Relaxed surfaces of Ti10OsSb5 (I422)

Miller indices refer to the conventional cell with roughly a = 10.5 Å, c = 5.3 Å. A slab's termination, or an adsorbate's site, needn't be the most stable one. Unless it was free, the lattice is the bulk crystal's, which may come from another functional.

A (301) slab (8 Os, 40 Sb and 80 Ti atoms), relaxed in r2SCAN:
128
Lattice="10.4517 0 0 0 19.0762 0 0 0 26.463" pbc="T T F"
Ti 5.656 5.555 7.429
Ti 8.158 4.488 7.499
Ti 8.03 7.264 7.643
Os 10.259 5.545 7.677
Sb 6.617 9.809 7.831
Sb 3.548 3.828 7.987
Sb 1.48 0.546 8.141
Ti 4.232 0.915 8.062
Ti 9.174 10.731 8.201
Sb 8.923 13.584 8.172
Sb 0.131 8.259 8.292
Sb 5.262 17.325 8.467
Ti 0.807 3.471 8.681
Ti 2.205 6.384 8.756
Ti 5.142 7.737 8.833
Ti 6.34 12.581 8.871
Ti 10.234 17.373 8.905
Ti 7.617 16.001 9.032
Ti 5.99 3.072 9.119
Ti 2.337 9.756 9.093
Ti 7.501 19.018 9.132
Sb 3.633 12.342 9.44
Ti 0.872 12.672 9.356
Sb 8.682 2.645 9.586
Sb 1.697 15.562 9.574
Sb 6.945 5.929 9.734
Ti 9.709 5.753 9.966
Ti 8.208 8.694 10.139
Os 0.152 10.351 10.143
Ti 4.467 15.108 10.134
Ti 3.034 18.128 10.091
Os 5.244 0.546 10.159
Ti 2.848 2.196 10.264
Ti 5.231 10.146 10.301
Ti 10.374 0.584 10.366
Ti 4.385 5.229 10.515
Ti 8.227 11.876 10.521
Ti 9.695 14.81 10.789
Sb 3.486 8.12 10.972
Sb 1.671 4.985 11.082
Sb 6.935 14.451 11.153
Sb 8.743 17.65 11.16
Ti 0.729 7.954 11.341
Ti 5.984 17.363 11.374
Ti 7.562 1.248 11.725
Sb 5.199 2.774 11.706
Ti 10.44 2.894 11.732
Ti 2.435 10.88 11.673
Ti 5.248 12.371 11.775
Ti 7.507 4.371 11.901
Ti 6.005 7.439 11.942
Sb 0.083 12.387 11.912
Ti 2.325 14.038 11.884
Ti 0.819 16.972 12.087
Sb 1.701 0.841 12.45
Sb 8.764 7.194 12.504
Sb 6.968 10.327 12.486
Sb 3.554 16.715 12.515
Ti 4.433 0.402 12.934
Ti 9.681 9.992 12.983
Ti 2.949 3.604 13.091
Os 5.27 5.047 13.153
Ti 10.409 5.105 13.235
Ti 2.97 6.603 13.229
Ti 8.196 13.111 13.234
Ti 5.183 14.609 13.228
Os 0.044 14.668 13.31
Ti 8.174 16.11 13.372
Ti 9.659 0.236 13.529
Ti 4.455 9.723 13.48
Sb 8.779 2.999 13.948
Sb 1.742 9.388 13.977
Sb 3.539 12.52 13.959
Sb 6.926 18.874 14.013
Ti 6.045 2.743 14.376
Ti 0.78 12.276 14.521
Ti 7.551 5.676 14.579
Sb 5.309 7.328 14.551
Ti 2.282 15.344 14.562
Ti 0.022 7.344 14.688
Ti 5.214 16.821 14.731
Ti 2.336 18.466 14.738
Ti 7.661 8.835 14.79
Sb 10.424 16.941 14.757
Ti 0.758 2.351 15.089
Ti 5.955 11.76 15.122
Sb 3.517 2.064 15.303
Sb 1.709 5.264 15.31
Sb 6.897 14.729 15.381
Sb 8.712 11.594 15.491
Ti 4.469 4.904 15.674
Ti 3.001 7.839 15.942
Ti 9.611 14.486 15.948
Ti 5.148 0.054 16.097
Ti 0.005 9.568 16.162
Ti 8.074 17.518 16.199
Os 0.018 0.092 16.304
Ti 9.693 4.607 16.329
Os 5.378 9.363 16.32
Ti 2.982 11.02 16.324
Ti 8.26 1.587 16.372
Ti 4.483 13.962 16.497
Sb 1.72 13.785 16.729
Sb 6.923 4.153 16.889
Sb 3.456 17.069 16.877
Sb 8.859 7.373 17.023
Ti 6.097 7.043 17.107
Ti 2.275 0.697 17.331
Ti 0.764 16.643 17.344
Ti 2.391 3.713 17.431
Ti 7.563 9.959 17.37
Ti 5.008 2.342 17.558
Ti 1.114 7.133 17.592
Ti 10.368 11.978 17.63
Ti 7.431 13.33 17.707
Ti 6.032 16.243 17.782
Sb 0.036 2.389 17.996
Sb 5.357 11.456 18.171
Sb 6.706 0.092 18.322
Sb 3.697 6.13 18.291
Ti 3.948 8.983 18.262
Ti 9.457 18.8 18.402
Sb 8.774 15.886 18.476
Sb 1.391 9.905 18.632
Ti 2.804 12.45 18.82
Os 5.033 14.17 18.786
Ti 0.43 14.159 19.034
Ti 2.932 15.226 18.964
